Relaxed structures from a DFT study of MeOH adsorbed on Ru(0001), with a quarter layer of O in hcp hollows (2×2)

They can include metastable forms and reference structures, such as a clean host or a free molecule. Learned potentials proposed many of the starting structures, and made any amorphous part.

A slab (CH4O5Ru64), relaxed in r2SCAN+rVV10 with the first 32 atoms held:
74
Lattice="10.788 0 0 -5.394 9.3427 0 0 0 24" pbc="T T F"
Ru 0 1.557 5
Ru 2.697 1.557 5
Ru 5.394 1.557 5
Ru 8.091 1.557 5
Ru -1.349 3.893 5
Ru 1.349 3.893 5
Ru 4.045 3.893 5
Ru 6.743 3.893 5
Ru -2.697 6.229 5
Ru 0 6.229 5
Ru 2.697 6.229 5
Ru 5.394 6.229 5
Ru -4.045 8.564 5
Ru -1.349 8.564 5
Ru 1.349 8.564 5
Ru 4.045 8.564 5
Ru 1.349 0.779 7.126
Ru 4.045 0.779 7.126
Ru 6.743 0.779 7.126
Ru 9.44 0.779 7.126
Ru 0 3.114 7.126
Ru 2.697 3.114 7.126
Ru 5.394 3.114 7.126
Ru 8.091 3.114 7.126
Ru -1.349 5.45 7.126
Ru 1.349 5.45 7.126
Ru 4.045 5.45 7.126
Ru 6.743 5.45 7.126
Ru -2.697 7.786 7.126
Ru 0 7.786 7.126
Ru 2.697 7.786 7.126
Ru 5.394 7.786 7.126
Ru 0.006 1.553 9.213
Ru 5.402 1.553 9.215
Ru -2.691 6.224 9.212
Ru 2.704 6.226 9.215
Ru 2.705 1.532 9.268
Ru 8.098 1.528 9.273
Ru -1.323 3.905 9.27
Ru 1.329 3.908 9.27
Ru 4.068 3.901 9.277
Ru 6.716 3.906 9.27
Ru 0.005 6.199 9.272
Ru 5.398 6.198 9.272
Ru -4.018 8.57 9.268
Ru -1.373 8.578 9.27
Ru 1.378 8.577 9.274
Ru 4.021 8.582 9.269
Ru 1.426 0.715 11.341
Ru 2.684 3.107 11.307
Ru 8.091 3.113 11.267
Ru -0.012 3.205 11.347
Ru 0.002 7.787 11.267
Ru 5.392 7.786 11.265
Ru 3.975 0.721 11.353
Ru 6.832 0.732 11.367
Ru 9.375 0.742 11.373
Ru 5.402 3.203 11.357
Ru -1.266 5.401 11.363
Ru 1.268 5.419 11.354
Ru 4.133 5.41 11.358
Ru 6.666 5.407 11.362
Ru -2.699 7.872 11.36
Ru 2.699 7.88 11.365
O 0.046 1.574 12.525
O 5.394 1.556 12.487
O -2.69 6.225 12.495
O 2.701 6.231 12.494
O 2.543 2.832 13.504
H 1.661 2.458 13.657
H 3.835 4.195 14.293
H 2.125 4.662 14.434
C 2.83 3.834 14.501
H 2.797 3.366 15.486

A slab (CH4O5Ru64), relaxed in r2SCAN+rVV10 with the first 32 atoms held:
74
Lattice="10.788 0 0 -5.394 9.3427 0 0 0 24" pbc="T T F"
Ru 0 1.557 5
Ru 2.697 1.557 5
Ru 5.394 1.557 5
Ru 8.091 1.557 5
Ru -1.349 3.893 5
Ru 1.349 3.893 5
Ru 4.045 3.893 5
Ru 6.743 3.893 5
Ru -2.697 6.229 5
Ru 0 6.229 5
Ru 2.697 6.229 5
Ru 5.394 6.229 5
Ru -4.045 8.564 5
Ru -1.349 8.564 5
Ru 1.349 8.564 5
Ru 4.045 8.564 5
Ru 1.349 0.779 7.126
Ru 4.045 0.779 7.126
Ru 6.743 0.779 7.126
Ru 9.44 0.779 7.126
Ru 0 3.114 7.126
Ru 2.697 3.114 7.126
Ru 5.394 3.114 7.126
Ru 8.091 3.114 7.126
Ru -1.349 5.45 7.126
Ru 1.349 5.45 7.126
Ru 4.045 5.45 7.126
Ru 6.743 5.45 7.126
Ru -2.697 7.786 7.126
Ru 0 7.786 7.126
Ru 2.697 7.786 7.126
Ru 5.394 7.786 7.126
Ru 0.007 1.553 9.216
Ru 5.403 1.552 9.214
Ru -2.69 6.226 9.212
Ru 2.704 6.226 9.213
Ru 2.702 1.533 9.277
Ru 8.097 1.525 9.274
Ru -1.322 3.904 9.273
Ru 1.326 3.903 9.266
Ru 4.072 3.898 9.273
Ru 6.718 3.908 9.269
Ru 0 6.202 9.267
Ru 5.401 6.201 9.27
Ru -4.018 8.576 9.274
Ru -1.374 8.581 9.269
Ru 1.379 8.573 9.272
Ru 4.02 8.577 9.27
Ru 2.696 3.129 11.307
Ru 8.089 3.112 11.267
Ru 1.264 5.42 11.339
Ru 4.14 5.41 11.349
Ru 0.001 7.788 11.265
Ru 5.392 7.786 11.267
Ru 1.43 0.722 11.359
Ru 3.977 0.728 11.356
Ru 6.832 0.724 11.366
Ru 9.363 0.731 11.366
Ru -0.013 3.203 11.354
Ru 5.408 3.201 11.354
Ru -1.264 5.403 11.361
Ru 6.668 5.409 11.362
Ru -2.697 7.873 11.363
Ru 2.697 7.86 11.373
O 0.012 1.558 12.488
O 5.406 1.554 12.494
O -2.69 6.224 12.495
O 2.703 6.18 12.525
O 2.522 3.384 13.501
H 2.659 4.331 13.662
H 2.997 1.566 14.285
H 4.295 2.773 14.434
C 3.219 2.609 14.498
H 2.837 2.88 15.482

A slab (CH4O5Ru64), relaxed in r2SCAN+rVV10 with the first 32 atoms held:
74
Lattice="10.788 0 0 -5.394 9.3427 0 0 0 24" pbc="T T F"
Ru 0 1.557 5
Ru 2.697 1.557 5
Ru 5.394 1.557 5
Ru 8.091 1.557 5
Ru -1.349 3.893 5
Ru 1.349 3.893 5
Ru 4.045 3.893 5
Ru 6.743 3.893 5
Ru -2.697 6.229 5
Ru 0 6.229 5
Ru 2.697 6.229 5
Ru 5.394 6.229 5
Ru -4.045 8.564 5
Ru -1.349 8.564 5
Ru 1.349 8.564 5
Ru 4.045 8.564 5
Ru 1.349 0.779 7.126
Ru 4.045 0.779 7.126
Ru 6.743 0.779 7.126
Ru 9.44 0.779 7.126
Ru 0 3.114 7.126
Ru 2.697 3.114 7.126
Ru 5.394 3.114 7.126
Ru 8.091 3.114 7.126
Ru -1.349 5.45 7.126
Ru 1.349 5.45 7.126
Ru 4.045 5.45 7.126
Ru 6.743 5.45 7.126
Ru -2.697 7.786 7.126
Ru 0 7.786 7.126
Ru 2.697 7.786 7.126
Ru 5.394 7.786 7.126
Ru 0.007 1.554 9.212
Ru 5.401 1.555 9.213
Ru -2.691 6.224 9.215
Ru 2.705 6.224 9.215
Ru 2.699 1.529 9.271
Ru 8.1 1.53 9.268
Ru -1.32 3.905 9.273
Ru 1.324 3.909 9.27
Ru 4.075 3.901 9.273
Ru 6.715 3.905 9.269
Ru 0.004 6.205 9.276
Ru 5.398 6.197 9.274
Ru -4.018 8.575 9.273
Ru -1.372 8.574 9.27
Ru 1.374 8.57 9.268
Ru 4.021 8.579 9.27
Ru 3.961 0.744 11.347
Ru 6.837 0.744 11.341
Ru 2.698 3.115 11.267
Ru 8.089 3.116 11.265
Ru 0 7.8 11.307
Ru 5.394 7.783 11.267
Ru 1.432 0.731 11.363
Ru 9.364 0.738 11.36
Ru 0 3.202 11.363
Ru 5.393 3.188 11.373
Ru -1.27 5.394 11.358
Ru 1.276 5.399 11.357
Ru 4.13 5.396 11.367
Ru 6.662 5.401 11.365
Ru -2.711 7.871 11.354
Ru 2.711 7.876 11.353
O 5.402 1.509 12.525
O 0.007 1.553 12.495
O -2.697 6.224 12.494
O 2.698 6.23 12.487
O 0.168 8.058 13.503
H 0.045 9.008 13.659
H -0.347 6.252 14.292
H -1.62 7.486 14.435
C -0.547 7.301 14.501
H -0.161 7.566 15.486

A slab (CH4O5Ru64), relaxed in rev-vdW-DF2 with the first 32 atoms held:
74
Lattice="10.8452 0 0 -5.4226 9.3922 0 0 0 24.1272" pbc="T T F"
Ru 0 1.565 5.027
Ru 2.711 1.565 5.027
Ru 5.423 1.565 5.027
Ru 8.134 1.565 5.027
Ru -1.356 3.914 5.027
Ru 1.356 3.914 5.027
Ru 4.066 3.914 5.027
Ru 6.779 3.914 5.027
Ru -2.711 6.262 5.027
Ru 0 6.262 5.027
Ru 2.711 6.262 5.027
Ru 5.423 6.262 5.027
Ru -4.066 8.609 5.027
Ru -1.356 8.609 5.027
Ru 1.356 8.609 5.027
Ru 4.066 8.609 5.027
Ru 1.356 0.783 7.164
Ru 4.066 0.783 7.164
Ru 6.779 0.783 7.164
Ru 9.49 0.783 7.164
Ru 0 3.131 7.164
Ru 2.711 3.131 7.164
Ru 5.423 3.131 7.164
Ru 8.134 3.131 7.164
Ru -1.356 5.479 7.164
Ru 1.356 5.479 7.164
Ru 4.066 5.479 7.164
Ru 6.779 5.479 7.164
Ru -2.711 7.827 7.164
Ru 0 7.827 7.164
Ru 2.711 7.827 7.164
Ru 5.423 7.827 7.164
Ru 2.715 1.543 9.325
Ru 8.139 1.536 9.32
Ru 0.006 1.561 9.266
Ru 5.431 1.561 9.265
Ru -1.331 3.924 9.319
Ru 1.335 3.923 9.314
Ru 4.091 3.919 9.32
Ru 6.755 3.927 9.315
Ru 0 6.237 9.314
Ru 5.429 6.236 9.316
Ru -2.705 6.259 9.264
Ru 2.718 6.26 9.264
Ru -4.042 8.622 9.321
Ru -1.379 8.625 9.316
Ru 1.384 8.618 9.319
Ru 4.043 8.621 9.317
Ru 8.132 3.128 11.328
Ru 0.001 7.829 11.327
Ru 5.421 7.827 11.329
Ru 1.435 0.727 11.419
Ru 4 0.733 11.415
Ru 6.866 0.729 11.425
Ru 9.415 0.737 11.426
Ru 2.711 3.145 11.371
Ru -0.015 3.217 11.413
Ru 5.437 3.216 11.412
Ru -1.273 5.433 11.42
Ru 4.16 5.441 11.407
Ru 6.705 5.439 11.421
Ru 1.273 5.452 11.398
Ru -2.712 7.912 11.422
Ru 2.711 7.898 11.432
O 0.012 1.566 12.555
O 5.434 1.563 12.56
O 2.717 6.212 12.593
O -2.704 6.257 12.562
O 2.538 3.414 13.578
H 2.677 4.374 13.728
H 2.994 1.592 14.398
H 4.318 2.794 14.525
C 3.231 2.644 14.592
H 2.849 2.94 15.579

A slab (CH4O5Ru64), relaxed in vdW-DF2 with the first 32 atoms held:
74
Lattice="11.1785 0 0 -5.5893 9.6809 0 0 0 24.8688" pbc="T T F"
Ru 0 1.613 5.181
Ru 2.795 1.613 5.181
Ru 5.589 1.613 5.181
Ru 8.384 1.613 5.181
Ru -1.398 4.034 5.181
Ru 1.398 4.034 5.181
Ru 4.191 4.034 5.181
Ru 6.987 4.034 5.181
Ru -2.795 6.455 5.181
Ru 0 6.455 5.181
Ru 2.795 6.455 5.181
Ru 5.589 6.455 5.181
Ru -4.191 8.874 5.181
Ru -1.398 8.874 5.181
Ru 1.398 8.874 5.181
Ru 4.191 8.874 5.181
Ru 1.398 0.807 7.384
Ru 4.191 0.807 7.384
Ru 6.987 0.807 7.384
Ru 9.782 0.807 7.384
Ru 0 3.227 7.384
Ru 2.795 3.227 7.384
Ru 5.589 3.227 7.384
Ru 8.384 3.227 7.384
Ru -1.398 5.647 7.384
Ru 1.398 5.647 7.384
Ru 4.191 5.647 7.384
Ru 6.987 5.647 7.384
Ru -2.795 8.068 7.384
Ru 0 8.068 7.384
Ru 2.795 8.068 7.384
Ru 5.589 8.068 7.384
Ru 0.006 1.61 9.543
Ru 5.597 1.609 9.542
Ru -2.789 6.452 9.539
Ru 2.8 6.452 9.541
Ru 2.798 1.588 9.616
Ru 8.389 1.578 9.61
Ru -1.367 4.047 9.609
Ru 1.372 4.046 9.605
Ru 4.219 4.041 9.611
Ru 6.958 4.05 9.603
Ru 0.001 6.423 9.604
Ru 5.596 6.422 9.605
Ru -4.161 8.889 9.61
Ru -1.426 8.893 9.604
Ru 1.431 8.886 9.609
Ru 4.162 8.889 9.605
Ru 2.793 3.24 11.714
Ru 8.382 3.225 11.668
Ru 0.001 8.07 11.667
Ru 5.587 8.069 11.668
Ru 1.491 0.741 11.773
Ru 4.111 0.747 11.769
Ru 7.087 0.746 11.783
Ru 9.692 0.751 11.782
Ru -0.017 3.33 11.768
Ru 5.605 3.33 11.767
Ru -1.302 5.594 11.776
Ru 1.299 5.612 11.756
Ru 4.301 5.602 11.761
Ru 6.902 5.601 11.775
Ru -2.795 8.168 11.777
Ru 2.794 8.157 11.788
O 0.012 1.612 12.897
O 5.596 1.615 12.905
O -2.787 6.45 12.907
O 2.804 6.407 12.93
O 2.637 3.497 14.033
H 2.846 4.431 14.226
H 2.851 1.633 14.877
H 4.331 2.626 14.962
C 3.246 2.629 15.059
H 2.935 2.983 16.041

A slab (CH4O5Ru64), relaxed in RPBE with the first 32 atoms held:
74
Lattice="10.939 0 0 -5.4695 9.4735 0 0 0 24.336" pbc="T T F"
Ru 0 1.579 5.07
Ru 2.735 1.579 5.07
Ru 5.47 1.579 5.07
Ru 8.204 1.579 5.07
Ru -1.368 3.947 5.07
Ru 1.368 3.947 5.07
Ru 4.102 3.947 5.07
Ru 6.837 3.947 5.07
Ru -2.735 6.316 5.07
Ru 0 6.316 5.07
Ru 2.735 6.316 5.07
Ru 5.469 6.316 5.07
Ru -4.102 8.684 5.07
Ru -1.368 8.684 5.07
Ru 1.368 8.684 5.07
Ru 4.102 8.684 5.07
Ru 1.368 0.79 7.226
Ru 4.102 0.79 7.226
Ru 6.837 0.79 7.226
Ru 9.572 0.79 7.226
Ru 0 3.158 7.226
Ru 2.735 3.158 7.226
Ru 5.469 3.158 7.226
Ru 8.204 3.158 7.226
Ru -1.368 5.526 7.226
Ru 1.368 5.526 7.226
Ru 4.102 5.526 7.226
Ru 6.837 5.526 7.226
Ru -2.735 7.895 7.226
Ru 0 7.895 7.226
Ru 2.735 7.895 7.226
Ru 5.47 7.895 7.226
Ru 0.006 1.575 9.341
Ru 5.477 1.575 9.34
Ru -2.728 6.313 9.338
Ru 2.741 6.313 9.34
Ru 8.209 1.547 9.402
Ru 2.739 1.556 9.412
Ru -1.339 3.959 9.402
Ru 1.347 3.957 9.403
Ru 4.126 3.954 9.409
Ru 6.811 3.963 9.398
Ru 0.001 6.287 9.397
Ru 5.475 6.286 9.399
Ru -4.074 8.697 9.403
Ru -1.394 8.701 9.398
Ru 1.398 8.694 9.4
Ru 4.076 8.698 9.398
Ru 8.202 3.156 11.419
Ru 0.001 7.896 11.417
Ru 5.467 7.895 11.419
Ru 1.447 0.732 11.516
Ru 4.033 0.738 11.513
Ru 6.924 0.737 11.52
Ru 9.494 0.743 11.52
Ru -0.015 3.247 11.512
Ru 2.736 3.167 11.476
Ru 5.483 3.245 11.511
Ru -1.284 5.48 11.518
Ru 1.284 5.497 11.5
Ru 4.195 5.489 11.507
Ru 6.762 5.486 11.518
Ru -2.735 7.981 11.519
Ru 2.734 7.974 11.525
O 0.006 1.575 12.661
O 5.481 1.576 12.666
O -2.728 6.311 12.671
O 2.741 6.284 12.694
O 2.559 3.432 13.819
H 2.721 4.385 13.946
H 2.955 1.641 14.748
C 3.198 2.696 14.901
H 4.288 2.827 14.886
H 2.781 3.036 15.859
